Relaxed point defects in Sr12Al14O33 (P1)

Each is one defect in a periodic cell, named by the atoms that it adds and removes. Nearby atoms may have rearranged, and its site needn't be the most stable one. Unless it was free, the lattice is the bulk crystal's, which may come from another functional.

One O vacancy (Al14O32Sr12, charge +2), loosely relaxed in r2SCAN:
58
Lattice="10.6611 -0.0173 0.003 3.5379 5.0146 8.7303 -3.5306 -5.0643 8.7589" pbc="T T T"
O 7.543 -0.647 1.103
Al 2.792 -0.321 2.242
Al 8.113 0.158 2.521
O 1.686 -1.51 2.962
O 4.306 -0.599 3.135
O 9.63 -0.49 3.19
Al 0.011 -1.884 3.338
Sr 10.775 1.802 3.47
O 7.012 0.131 3.917
Al 5.337 -0.011 4.432
O 4.894 1.621 4.924
O -0.196 -2.413 5.004
O 9.314 1.847 5.473
O 5.133 -1.191 5.724
Sr 8.773 -0.562 5.668
Al 4.546 2.676 6.315
O 6.06 3.583 6.531
Al 0.557 -2.524 6.614
O 2.283 -2.529 6.611
Al 5.883 -2.528 6.613
O 7.611 -2.539 6.62
O 11.391 3.571 6.666
Al 9.883 2.656 6.887
O -0.185 -3.974 7.332
O -0.199 -1.186 7.505
Sr 3.442 -0.557 7.568
O 8.77 3.873 7.554
O 3.984 1.866 7.733
Al 7.097 4.4 7.69
Sr 3.441 -4.335 7.858
O 5.132 -2.434 8.224
O 10.224 1.597 8.275
Sr 8.784 -2.719 8.81
Al 10.665 -0.026 8.798
Sr 12.559 2.669 8.793
O 1.679 0.121 9.31
O 6.671 4.027 9.357
Sr 5.454 1.786 9.74
Al 5.341 -1.915 9.893
O 4.305 -0.498 10.025
Sr 8.999 3.035 10.021
O 9.634 -0.616 10.094
O 7.019 -1.553 10.269
Al 2.788 0.144 10.699
O 3.132 1.875 10.912
O -1.319 -3.758 10.997
O 4.918 -3.175 11.048
Al 8.118 -0.354 10.986
O 7.538 1.273 10.978
Sr 0.135 -1.986 11.93
O 2.231 -0.675 12.115
O 8.466 -1.033 12.595
Sr 3.697 -2.383 13.176
Sr 6.981 2.309 13.156
Sr 1.664 0.683 14.108
Al 8.888 -0.668 14.262
O -0.101 -1.176 14.396
O 8.675 1.04 14.629

One Sr vacancy (Al14O33Sr11, charge -2), loosely relaxed in r2SCAN:
58
Lattice="10.6611 -0.0173 0.003 3.5379 5.0146 8.7303 -3.5306 -5.0643 8.7589" pbc="T T T"
O 7.505 -0.589 1.009
Al 2.788 -0.364 2.179
O 2.182 1.251 2.221
Al 8.068 0.167 2.468
O 1.712 -1.567 2.933
O 4.337 -0.577 2.966
O 9.622 -0.528 3.072
Sr 10.669 1.784 3.397
O 6.978 -0.145 3.794
Al 5.322 -0.001 4.337
O 4.846 1.616 4.768
O -0.231 -2.469 4.916
O 9.64 1.598 5.511
O 4.924 -1.085 5.61
Sr 8.639 -0.587 5.584
Al 4.643 2.603 6.193
Al 0.525 -2.54 6.535
O 2.249 -2.549 6.514
O 6.039 3.6 6.496
O 7.615 -2.504 6.568
O 11.42 3.524 6.695
Al 9.95 2.538 6.9
Al 6.162 -3.256 7.158
O -0.077 -4.019 7.32
O -0.251 -1.235 7.429
Sr 3.514 -0.57 7.443
O 8.797 3.781 7.513
Al 7.124 4.324 7.615
O 4.141 1.828 7.668
Sr 3.363 -4.371 7.781
O 6.811 -4.518 8.225
O 4.985 -2.425 8.234
O 10.111 1.529 8.336
Al -0.009 -0.065 8.729
Sr 13.041 3.36 8.667
Sr -1.948 -2.916 8.758
O 1.685 0.012 9.138
O 6.674 3.971 9.294
Sr 5.505 1.691 9.718
Al 5.249 -1.925 9.905
O 9.631 -0.725 10.036
Sr 9.087 3.03 10.014
O 4.242 -0.482 10.05
O 6.948 -1.496 10.204
Al 2.683 0.242 10.572
O 3.175 1.959 10.711
Al 8.137 -0.403 10.93
O 4.918 -3.209 11.014
O 7.625 1.25 10.959
Sr 0.201 -2.031 11.882
O 1.843 -0.283 11.969
Al 3.546 3.107 11.992
O 8.434 -1.07 12.559
Sr 7.163 2.351 13.2
Al 8.889 -0.765 14.235
Sr 1.641 0.599 14.164
O -0.115 -1.3 14.322
O 8.682 0.933 14.649

One Al vacancy (Al13O33Sr12, charge -3), relaxed in r2SCAN:
58
Lattice="10.6611 -0.0173 0.003 3.5379 5.0146 8.7303 -3.5306 -5.0643 8.7589" pbc="T T T"
Al 2.882 -0.358 2.213
Al 8.152 0.047 2.574
O 4.496 -0.601 2.883
O 1.81 -1.301 3.256
Al 0.099 -1.788 3.387
O 9.642 -0.431 3.427
Sr 10.838 1.714 3.382
O 7.026 0.1 3.931
Al 5.308 0.02 4.336
Sr 3.528 -2.641 4.606
O 4.975 1.71 4.655
O -0.123 -2.491 5.001
O 9.235 2.097 5.186
O 4.746 -0.95 5.629
Sr 8.664 -0.432 5.79
Al 4.668 2.585 6.164
O 6.16 3.521 6.392
O 7.568 -2.442 6.48
Al 0.532 -2.617 6.637
O 11.298 3.442 6.649
Al 9.713 2.638 6.744
O 2.252 -2.674 6.757
Al 6.219 -3.352 7.093
O -0.199 -4.081 7.326
O -0.333 -1.367 7.528
O 4.296 1.755 7.621
O 8.77 3.899 7.577
Sr 3.457 -0.559 7.736
Al 7.058 4.297 7.667
Sr 3.493 -4.452 7.947
O 9.449 1.29 7.857
O 6.947 -4.61 8.083
O 5.088 -2.567 8.193
O 1.451 0.651 8.489
Al 10.517 0.045 8.552
Sr 2.335 2.955 8.644
Sr -1.942 -2.989 8.736
O 6.622 3.899 9.331
Al 5.439 -2.027 9.819
Sr 5.332 1.588 9.855
Sr 9.011 2.82 9.943
O 11.079 4.2 9.922
O 4.521 -0.616 10.006
O 9.676 -0.421 10.069
O 7.146 -1.685 10.217
O 3.325 2.372 10.691
O -1.185 -3.778 10.926
O 4.997 -3.327 10.936
Al 8.138 -0.399 10.955
O 7.509 1.206 11.091
Sr 0.178 -1.858 11.832
O 2.012 -0.617 12.271
O 8.455 -1.117 12.559
Sr 3.644 -2.157 12.763
Sr 1.635 0.643 14.107
Al 8.853 -0.84 14.256
O -0.172 -1.404 14.371
O 8.676 0.867 14.629

One Al vacancy (Al13O33Sr12, charge -2, atomic moments summing to 0.8 μB), loosely relaxed in r2SCAN:
58
Lattice="10.6611 -0.0173 0.003 3.5379 5.0146 8.7303 -3.5306 -5.0643 8.7589" pbc="T T T"
Al 2.869 -0.378 2.185
Al 8.149 0.018 2.571
O 4.483 -0.571 2.871
O 1.788 -1.345 3.199
Al 0.081 -1.832 3.395
O 9.634 -0.469 3.425
Sr 10.841 1.679 3.368
O 7.029 0.137 3.931
Al 5.303 0.058 4.317
Sr 3.537 -2.597 4.616
O 5.008 1.779 4.611
O -0.129 -2.521 5.014
O 9.261 2.088 5.194
O 4.727 -0.875 5.629
Sr 8.674 -0.42 5.801
Al 4.677 2.608 6.157
O 6.165 3.57 6.326
O 7.554 -2.406 6.465
O 11.347 3.43 6.643
Al 0.533 -2.614 6.652
Al 9.75 2.648 6.748
O 2.252 -2.672 6.769
Al 6.209 -3.326 7.087
O -0.214 -4.073 7.344
O -0.335 -1.356 7.529
O 4.286 1.783 7.612
O 8.777 3.907 7.55
Al 7.063 4.298 7.649
Sr 3.445 -0.572 7.736
Sr 3.503 -4.454 7.95
O 9.497 1.308 7.871
O 6.979 -4.608 8.014
O 5.094 -2.543 8.203
Al 10.534 0.041 8.57
O 1.478 0.617 8.567
Sr -1.965 -2.954 8.735
Sr 2.296 2.914 8.692
O 6.617 3.878 9.306
Al 5.42 -2.036 9.844
Sr 5.316 1.562 9.881
Sr 8.985 2.823 9.939
O 11.067 4.177 9.925
O 4.444 -0.667 10.122
O 9.676 -0.448 10.079
O 7.12 -1.664 10.224
O 3.265 2.253 10.751
O -1.195 -3.79 10.909
O 5.021 -3.36 10.944
Al 8.133 -0.4 10.967
O 7.503 1.202 11.107
Sr 0.11 -1.946 11.784
O 2.049 -0.539 12.192
O 8.477 -1.142 12.557
Sr 3.746 -2.229 12.779
Al 8.883 -0.82 14.249
Sr 1.577 0.72 14.225
O -0.106 -1.344 14.281
O 8.675 0.886 14.619

One interstitial O atom (Al14O34Sr12, charge -2), loosely relaxed in r2SCAN:
60
Lattice="10.6611 -0.0173 0.003 3.5379 5.0146 8.7303 -3.5306 -5.0643 8.7589" pbc="T T T"
O 7.384 -0.638 1.141
Al 2.847 -0.393 2.184
O 2.302 1.236 2.249
Al 8.097 0.115 2.532
O 1.748 -1.563 2.924
O 4.431 -0.619 2.921
O 9.662 -0.589 2.943
Sr 10.798 1.751 3.399
O 7.042 0.169 3.953
Al 5.31 0.048 4.3
O 4.92 1.731 4.703
O -0.127 -2.598 4.846
O 9.32 1.847 5.442
O 4.96 -0.996 5.601
Al 4.58 2.664 6.182
Sr 8.122 -0.329 6.289
O 6.115 3.545 6.418
O 2.277 -2.563 6.541
Al 0.55 -2.538 6.472
O 7.62 -2.633 6.602
O 11.432 3.541 6.762
Al 9.963 2.583 6.865
O -0.095 -4.031 7.247
Al 6.18 -3.397 7.21
O -0.223 -1.204 7.318
Sr 3.582 -0.625 7.464
O 8.794 3.791 7.508
O 4.016 1.844 7.59
Al 7.129 4.335 7.601
Sr 3.35 -4.382 7.838
O 4.986 -2.524 8.226
O 10.357 1.536 8.223
O 6.797 -4.611 8.329
O 7.38 0.445 8.476
Al 0.079 -0.097 8.651
Sr -1.911 -3.068 8.789
Sr 12.94 3.274 8.779
O 1.723 -0.167 9.244
O 6.653 4.019 9.257
Sr 5.555 1.71 9.549
Al 5.336 -2.008 9.858
O 9.629 -0.686 9.901
Sr 8.998 2.864 9.897
O 4.369 -0.545 10.048
Al 7.92 -0.2 10.048
O 7.032 -1.742 10.182
Al 2.812 0.122 10.597
O 3.158 1.856 10.744
O 4.88 -3.207 11.061
O 7.593 1.201 11.055
Sr -0.009 -1.856 11.843
Al 3.585 3.067 11.967
O 2.234 -0.605 12.062
O 8.468 -1.35 12.706
Sr 3.724 -2.346 13.067
Sr 7.209 2.3 13.2
Sr 1.663 0.698 14.072
O -0.039 -1.152 14.349
Al 8.894 -0.8 14.263
O 8.675 0.903 14.68

One interstitial Sr atom (Al14O33Sr13, charge +2), loosely relaxed in r2SCAN:
60
Lattice="10.6611 -0.0173 0.003 3.5379 5.0146 8.7303 -3.5306 -5.0643 8.7589" pbc="T T T"
Al 2.858 -0.359 2.199
O 2.292 1.273 2.258
Al 8.119 0.107 2.52
O 4.458 -0.597 2.907
O 1.773 -1.518 3.018
O 9.696 -0.473 3.15
Al 0.07 -1.876 3.309
Sr 10.778 1.788 3.29
O 7.086 0.07 3.969
Al 5.336 0.065 4.264
O 5.049 1.758 4.644
O -0.228 -2.484 4.936
O 9.323 1.947 5.26
Sr 9.061 -0.507 5.596
O 4.799 -0.834 5.652
Al 4.653 2.57 6.171
O 6.102 3.563 6.391
O 2.308 -2.756 6.477
Al 0.592 -2.658 6.506
O 7.535 -2.24 6.69
O 11.385 3.462 6.672
Al 9.826 2.612 6.776
Al 6.214 -3.32 7.204
O -0.209 -4.033 7.267
Sr 6.263 -0.264 7.34
O 0.073 -1.233 7.419
Sr 3.031 -0.603 7.44
O 8.763 3.86 7.487
O 4.383 1.604 7.602
Al 7.075 4.341 7.623
Sr 3.419 -4.432 7.841
O 9.774 1.342 8.002
O 6.931 -4.531 8.217
O 5.029 -2.336 8.158
Al 10.592 -0.04 8.7
Sr 2.415 3.321 8.668
Sr -1.853 -2.959 8.807
O 1.55 0.344 9.257
O 6.622 3.976 9.286
O 11.105 4.305 9.829
Al 5.202 -1.92 9.867
Sr 5.465 1.784 9.892
Sr 9.073 2.952 9.91
O 9.584 -0.714 9.983
O 4.15 -0.511 9.984
O 6.89 -1.431 10.12
Al 2.676 0.308 10.618
O 3.195 1.995 10.78
Al 8.107 -0.376 10.907
O 7.6 1.27 10.944
O 4.86 -3.21 10.986
Sr 0.141 -1.938 11.847
O 2.119 -0.458 12.071
O 8.437 -1.061 12.528
Sr 3.721 -2.209 12.994
Sr 7.263 2.345 13.208
Al 8.872 -0.811 14.226
Sr 1.538 0.671 14.157
O -0.144 -1.389 14.376
O 8.806 0.903 14.654

One interstitial Sr atom (Al14O33Sr13, charge +1, atomic moments summing to 0.2 μB), loosely relaxed in r2SCAN:
60
Lattice="10.6611 -0.0173 0.003 3.5379 5.0146 8.7303 -3.5306 -5.0643 8.7589" pbc="T T T"
Al 2.854 -0.361 2.196
O 2.269 1.261 2.259
Al 8.12 0.11 2.522
O 4.44 -0.624 2.922
O 1.77 -1.532 3.003
O 9.694 -0.477 3.158
Al 0.068 -1.879 3.311
Sr 10.789 1.79 3.322
O 7.081 0.057 3.968
Al 5.331 0.06 4.26
O 5.046 1.747 4.657
O -0.243 -2.48 4.938
O 9.312 1.957 5.271
Sr 9.055 -0.484 5.613
O 4.796 -0.84 5.653
Al 4.642 2.577 6.171
O 2.297 -2.751 6.442
O 6.096 3.564 6.39
Al 0.584 -2.66 6.506
O 7.535 -2.24 6.701
O 11.38 3.493 6.675
Al 9.832 2.626 6.778
O -0.225 -4.042 7.244
Al 6.225 -3.335 7.21
Sr 6.247 -0.266 7.346
O 0.055 -1.236 7.419
Sr 2.982 -0.614 7.442
O 8.76 3.863 7.495
O 4.368 1.61 7.6
Al 7.072 4.34 7.622
Sr 3.383 -4.385 7.885
O 9.806 1.359 8.007
O 6.954 -4.547 8.214
O 5.05 -2.346 8.163
Sr 2.407 3.308 8.645
Al 10.603 -0.037 8.7
Sr -1.825 -2.957 8.812
O 1.556 0.368 9.254
O 6.611 3.97 9.283
O 11.127 4.286 9.836
Al 5.206 -1.924 9.873
Sr 5.478 1.779 9.878
Sr 9.073 2.961 9.906
O 9.583 -0.702 9.976
O 4.183 -0.492 9.995
O 6.9 -1.435 10.116
Al 2.685 0.299 10.611
O 3.199 1.992 10.779
Al 8.107 -0.375 10.905
O 7.602 1.271 10.941
O 4.896 -3.214 10.999
Sr 0.177 -1.965 11.797
O 2.134 -0.438 12.081
O 8.441 -1.058 12.524
Sr 3.713 -2.227 12.98
Sr 7.262 2.325 13.209
Al 8.872 -0.8 14.221
Sr 1.516 0.674 14.163
O -0.143 -1.379 14.363
O 8.815 0.915 14.648

One interstitial Al atom (Al15O33Sr12, charge +3), loosely relaxed in r2SCAN:
60
Lattice="10.6611 -0.0173 0.003 3.5379 5.0146 8.7303 -3.5306 -5.0643 8.7589" pbc="T T T"
O 7.393 -0.605 1.141
Al 2.822 -0.244 2.154
Al 8.05 0.226 2.494
O 1.673 -1.391 2.881
O 4.301 -0.557 3.085
O 9.543 -0.464 3.182
Al 0.017 -1.772 3.29
Sr 10.769 1.75 3.31
O 7.001 0.256 3.942
Al 5.303 0.113 4.35
O 4.806 1.735 4.87
O -0.083 -2.248 4.987
O 9.379 1.86 5.391
O 5.137 -1.118 5.615
Sr 8.823 -0.463 5.636
Al 4.574 2.773 6.289
O 7.471 -2.935 6.547
O 2.33 -2.452 6.601
Al 0.606 -2.423 6.627
Al 5.762 -2.38 6.562
O 11.404 3.551 6.658
Al 9.884 2.663 6.842
O -0.133 -3.915 7.234
O 8.771 3.912 7.439
O -0.24 -1.146 7.499
Sr 3.383 -0.415 7.53
O 4 1.939 7.668
Sr 3.373 -4.28 7.941
O 5.08 -2.272 8.146
O 10.152 1.624 8.234
O 7.007 -4.98 8.622
Sr -1.897 -2.836 8.821
Al 10.646 0.038 8.773
Sr 12.675 2.936 8.868
O 1.668 0.193 9.267
O 6.724 4.091 9.287
Sr 5.427 1.899 9.678
Al 5.327 -1.84 9.835
O 4.337 -0.39 9.943
Sr 8.96 3.003 9.967
O 9.622 -0.54 10.08
O 7.019 -1.534 10.192
Al 2.807 0.18 10.611
Al 8.083 -0.321 10.918
O -1.232 -3.672 10.975
O 4.87 -3.115 10.965
O 7.466 1.29 11.002
O 3.111 1.888 11.001
Sr 0.169 -1.902 11.796
O 2.296 -0.716 11.998
O 8.459 -1.039 12.524
Sr 3.756 -2.347 13.134
Sr 6.863 2.426 13.075
Sr 2.056 0.785 13.792
Al 8.749 -0.732 14.171
O -0.105 -0.893 14.526
O 8.767 0.948 14.834
O 2.541 -1.37 15.173
Al 10.381 0.434 15.754
Al 3.583 -0.604 16.374

O in place of one Sr atom (Al14O34Sr11, charge +2), loosely relaxed in r2SCAN:
59
Lattice="10.6611 -0.0173 0.003 3.5379 5.0146 8.7303 -3.5306 -5.0643 8.7589" pbc="T T T"
Al 2.796 -0.417 2.226
O 2.29 1.233 2.22
Al 8.119 0.032 2.466
O 9.684 -0.609 2.869
O 1.686 -1.584 2.962
O 4.307 -0.732 3.119
Sr 10.781 1.594 3.49
O 6.998 -0.097 3.902
Al 5.271 -0.118 4.432
Sr 7.282 2.516 4.501
O 4.896 1.513 4.919
O -0.149 -2.549 4.976
O 8.327 -0.989 5.084
O 9.409 1.99 5.371
O 5.042 -1.254 5.738
O 8.029 -1.153 6.282
Al 4.527 2.58 6.309
O 7.511 -2.563 6.549
O 6.049 3.46 6.529
O 2.27 -2.67 6.615
Al 0.534 -2.614 6.605
Al 5.689 -2.593 6.607
O 11.443 3.534 6.759
Al 9.917 2.593 6.88
O -0.236 -4.086 7.291
O -0.099 -1.37 7.648
Sr 3.311 -0.637 7.596
O 8.757 3.78 7.571
O 3.921 1.768 7.71
Al 7.08 4.294 7.677
Sr 3.401 -4.468 7.893
O 5.111 -2.565 8.244
O 10.256 1.523 8.266
Al -0.014 -0.081 8.81
Sr -1.799 -2.776 8.866
Sr 1.885 2.614 8.88
O 6.648 3.928 9.344
O 1.651 0.045 9.386
Sr 5.42 1.699 9.698
O 10.954 4.254 9.844
Al 5.318 -2.037 9.917
O 4.302 -0.606 9.981
Sr 8.942 2.864 9.99
O 9.597 -0.668 10.115
O 7.008 -1.723 10.282
Al 2.815 0.023 10.72
Al 8.073 -0.492 11.013
O 7.449 1.119 10.988
O 3.168 1.738 10.953
O 4.82 -3.289 11.051
Sr 0.153 -2.051 11.929
O 2.296 -0.815 12.137
Al 3.539 3.056 12.061
O 8.455 -1.155 12.616
Sr 6.878 2.176 13.128
Sr 1.754 0.563 14.026
Al 8.897 -0.779 14.274
O -0.07 -1.237 14.372
O 8.702 0.951 14.589

O in place of one Sr atom (Al14O34Sr11, charge -2), loosely relaxed in r2SCAN:
59
Lattice="10.6611 -0.0173 0.003 3.5379 5.0146 8.7303 -3.5306 -5.0643 8.7589" pbc="T T T"
Al 2.881 -0.33 2.284
Al 8.165 0.136 2.529
O 2.327 1.243 2.616
O 1.754 -1.561 2.914
O 4.43 -0.673 3.104
O 9.718 -0.452 3.187
Al 0.077 -1.867 3.325
Sr 10.852 1.915 3.4
O 7.081 0.174 3.92
Al 5.415 -0.074 4.451
O 5 1.59 4.879
O -0.047 -2.399 4.988
O 9.244 1.939 5.391
O 5.04 -1.196 5.734
Sr 8.969 -0.504 5.688
O 7.552 -2.229 5.883
Al 4.611 2.634 6.262
O 11.378 3.428 6.524
Al 6.032 -2.677 6.594
Al 0.624 -2.556 6.645
O 6.142 3.48 6.585
O 2.354 -2.618 6.671
Al 9.86 2.659 6.83
O -0.082 -4.03 7.239
O 7.009 -4.127 7.426
O 0.027 -1.099 7.428
Sr 3.46 -0.616 7.547
O 8.827 3.876 7.596
O 4.04 1.798 7.669
Al 7.142 4.406 7.707
Sr 3.681 -4.379 7.88
O 5.157 -2.298 8.17
O 10.191 1.558 8.18
Sr 1.976 2.766 8.693
Al 0.025 -0.011 8.783
O 1.699 0.173 9.32
O 6.747 4.033 9.384
Sr 5.484 1.8 9.706
Al 5.389 -1.888 9.852
O 11.078 4.26 9.922
O 4.302 -0.488 10.036
Sr 9.044 2.951 10.013
O 9.705 -0.392 10.174
O 6.959 -1.432 10.419
Al 2.804 0.201 10.699
O 4.897 -3.201 10.94
O 3.178 1.928 10.867
Al 8.166 -0.315 11.033
O 7.52 1.3 10.981
Sr 0.13 -1.915 11.863
O 2.271 -0.589 12.134
O 8.557 -0.979 12.639
Sr 3.675 -2.371 13.1
Sr 7.005 2.317 13.192
O 0.021 -1.275 14.217
Sr 1.6 0.752 14.315
Al 9.035 -0.634 14.424
O 8.572 1.089 14.452
O 9.591 -0.231 16.375

O in place of one Sr atom (Al14O34Sr11, charge -4), loosely relaxed in r2SCAN:
59
Lattice="10.6611 -0.0173 0.003 3.5379 5.0146 8.7303 -3.5306 -5.0643 8.7589" pbc="T T T"
Al 2.722 -0.394 2.154
O 2.074 1.21 2.245
Al 8.051 0.118 2.468
O 4.373 -0.417 2.717
O 1.725 -1.627 2.984
O 9.624 -0.534 3.085
Sr 10.582 1.896 3.399
O 6.944 -0.227 3.789
Al 5.235 -0.086 4.226
O 4.844 1.536 4.76
O -0.285 -2.526 4.906
O 4.66 -1.217 5.387
O 9.534 1.607 5.432
Sr 8.636 -0.548 5.611
Al 4.589 2.561 6.156
O 5.96 3.621 6.419
Al 0.452 -2.59 6.529
O 2.168 -2.586 6.586
O 7.573 -2.434 6.646
Al 9.92 2.752 6.679
O 11.689 3.101 6.894
Al 6.177 -3.289 7.243
O -0.21 -4.032 7.323
Sr 3.446 -0.601 7.347
O -0.269 -1.237 7.378
O 8.684 3.793 7.619
Al 7.01 4.305 7.606
O 4.241 1.74 7.661
O 4.942 -2.425 8.214
O 9.843 1.498 8.156
O 6.895 -4.447 8.359
Al 10.564 -0.003 8.618
Sr 2.508 3.404 8.667
Sr -1.927 -2.89 8.79
O 1.599 0.149 9.067
O 6.45 3.919 9.25
Sr 5.498 1.601 9.747
O 11.081 4.365 9.728
Al 5.17 -1.938 9.89
O 9.599 -0.729 9.939
Sr 9.082 2.986 9.924
O 4.108 -0.535 10.028
O 6.853 -1.43 10.193
Al 2.58 0.267 10.528
O 3.177 1.946 10.718
Al 8.146 -0.415 10.892
O 7.634 1.239 10.945
O 4.849 -3.24 10.988
Sr 0.137 -2.086 11.902
O 1.716 -0.249 11.917
Al 3.54 3.091 12.008
O 8.599 -1.137 12.432
Sr 7.044 1.881 13.3
Sr 1.413 0.578 14.149
Al 8.585 -0.891 14.248
O 6.702 -0.643 14.239
O -0.217 -1.399 14.318
O 8.853 0.832 14.734
Sr 6.85 0.55 16.415

O in place of one Sr atom (Al14O34Sr11, charge +1, atomic moments summing to 0.8 μB), loosely relaxed in r2SCAN:
59
Lattice="10.6611 -0.0173 0.003 3.5379 5.0146 8.7303 -3.5306 -5.0643 8.7589" pbc="T T T"
O 2.233 1.209 2.142
Al 2.763 -0.435 2.175
Al 8.062 0.006 2.5
O 1.642 -1.591 2.905
O 9.628 -0.652 2.942
O 4.238 -0.745 3.1
Sr 10.74 1.564 3.421
O 6.886 0.057 3.794
Al 5.268 -0.124 4.381
Sr 7.24 2.456 4.43
O 4.793 1.484 4.931
O -0.063 -2.627 4.96
O 9.409 1.997 5.356
O 5.03 -1.294 5.68
O 8.618 -0.406 5.896
Al 4.519 2.582 6.299
O 7.522 -2.73 6.546
Al 5.755 -2.617 6.545
O 6.065 3.433 6.492
O 2.299 -2.676 6.635
Al 0.563 -2.643 6.604
O 11.452 3.512 6.739
O 7.905 -0.851 6.758
Al 9.926 2.59 6.878
O -0.216 -4.112 7.29
Sr 3.366 -0.647 7.547
O -0.068 -1.394 7.641
O 8.773 3.77 7.567
Al 7.089 4.268 7.65
O 3.941 1.791 7.727
Sr 3.441 -4.46 7.88
O 5.135 -2.545 8.189
O 10.249 1.497 8.245
Sr -1.833 -2.749 8.765
Al 0.007 -0.106 8.792
Sr 1.895 2.607 8.884
O 1.673 0.052 9.338
O 6.645 3.877 9.309
Sr 5.413 1.669 9.724
O 10.985 4.232 9.814
Al 5.335 -2.049 9.868
O 4.295 -0.633 9.963
Sr 8.953 2.886 10.003
O 9.617 -0.667 10.11
O 7.015 -1.696 10.245
Al 2.802 -0.006 10.696
O 4.888 -3.319 10.989
Al 8.09 -0.497 11.001
O 7.472 1.118 10.996
O 3.149 1.704 10.954
Sr 0.123 -2.111 11.913
O 2.253 -0.861 12.092
Al 3.513 3.024 12.07
O 8.46 -1.198 12.594
Sr 6.86 2.207 13.13
Sr 1.766 0.589 14.008
Al 8.891 -0.785 14.25
O -0.074 -1.229 14.367
O 8.654 0.934 14.555

O in place of one Sr atom (Al14O34Sr11, charge -1, atomic moments summing to 0.8 μB), loosely relaxed in r2SCAN:
59
Lattice="10.6611 -0.0173 0.003 3.5379 5.0146 8.7303 -3.5306 -5.0643 8.7589" pbc="T T T"
Al 2.902 -0.345 2.258
Al 8.13 0.116 2.53
O 2.382 1.25 2.543
O 1.757 -1.546 2.925
O 4.443 -0.709 3.089
O 9.687 -0.479 3.18
Sr 10.849 1.808 3.234
Al 0.076 -1.873 3.325
O 7.082 0.184 3.957
Al 5.394 -0.053 4.427
O 4.95 1.613 4.849
O -0.069 -2.418 4.982
O 9.385 1.963 5.326
O 5.04 -1.197 5.712
Sr 8.982 -0.506 5.691
O 7.569 -2.286 5.998
Al 4.572 2.641 6.248
O 2.373 -2.658 6.621
Al 0.64 -2.577 6.624
Al 5.969 -2.551 6.573
O 6.103 3.491 6.568
O 11.443 3.579 6.617
Al 9.933 2.689 6.794
O -0.077 -4.044 7.227
O 0.085 -1.102 7.402
Sr 3.387 -0.61 7.542
O 8.824 3.849 7.543
O 3.99 1.805 7.648
O 7.06 -4.114 7.743
Al 7.143 4.389 7.688
Sr 3.655 -4.357 7.926
O 5.114 -2.28 8.141
O 10.257 1.567 8.127
Sr 1.97 2.748 8.739
Al 0.042 -0.011 8.751
O 1.691 0.161 9.349
O 6.753 4.002 9.362
Sr 5.452 1.81 9.684
Al 5.345 -1.894 9.83
O 11.039 4.234 9.928
O 4.289 -0.49 10.039
Sr 9.026 2.9 9.963
O 9.682 -0.385 10.114
O 6.952 -1.488 10.313
Al 2.804 0.193 10.72
O 4.858 -3.221 10.905
Al 8.121 -0.345 10.917
O 7.479 1.266 10.941
O 3.182 1.919 10.87
Sr 0.142 -1.907 11.819
O 2.27 -0.592 12.164
O 8.491 -1.011 12.536
Sr 3.714 -2.367 13.12
Sr 7.021 2.268 13.156
Al 8.932 -0.662 14.204
O -0.064 -1.22 14.303
Sr 1.643 0.746 14.295
O 8.676 1.044 14.546
O 9.805 0.064 17.152

O in place of one Sr atom (Al14O34Sr11, charge -3, atomic moments summing to 0.8 μB), loosely relaxed in r2SCAN:
59
Lattice="10.6611 -0.0173 0.003 3.5379 5.0146 8.7303 -3.5306 -5.0643 8.7589" pbc="T T T"
Al 2.708 -0.402 2.193
O 2.101 1.213 2.269
Al 8.046 0.155 2.441
O 4.298 -0.582 2.901
O 1.686 -1.636 2.973
O 9.601 -0.544 3.043
Sr 10.593 1.877 3.44
O 6.93 -0.207 3.742
Al 5.268 -0.032 4.287
O 4.837 1.597 4.734
O -0.329 -2.533 4.885
O 9.566 1.494 5.508
O 4.836 -1.11 5.552
Sr 8.582 -0.635 5.566
Al 4.559 2.57 6.163
Al 0.469 -2.581 6.482
O 2.191 -2.568 6.459
O 5.933 3.615 6.462
O 7.574 -2.496 6.634
Al 9.856 2.594 6.796
O 11.535 3.312 6.854
Al 6.152 -3.304 7.225
O -0.132 -4.04 7.307
O -0.26 -1.245 7.35
Sr 3.457 -0.616 7.412
O 8.667 3.723 7.602
Al 7.012 4.299 7.617
O 4.148 1.76 7.652
O 4.919 -2.481 8.237
O 6.871 -4.499 8.306
O 9.977 1.513 8.257
Al 10.595 -0.062 8.631
Sr 2.443 3.412 8.684
Sr -1.933 -2.938 8.778
O 1.622 0.054 9.083
O 6.498 3.964 9.281
Sr 5.482 1.628 9.717
O 11.04 4.447 9.689
Al 5.185 -1.945 9.897
O 9.594 -0.767 9.917
O 4.146 -0.522 10.03
Sr 9.083 3.022 9.967
O 6.873 -1.459 10.176
Al 2.601 0.246 10.536
O 3.149 1.943 10.685
Al 8.14 -0.411 10.848
O 7.629 1.243 10.916
O 4.874 -3.207 11.039
Sr 0.146 -2.045 11.866
O 1.744 -0.251 11.934
Al 3.505 3.076 11.984
O 8.592 -1.093 12.407
Sr 7.162 2.21 13.21
O 6.731 -0.823 14.22
Al 8.675 -0.825 14.175
Sr 1.469 0.568 14.151
O -0.251 -1.386 14.325
O 8.775 0.881 14.68
Sr 6.805 0.57 16.372
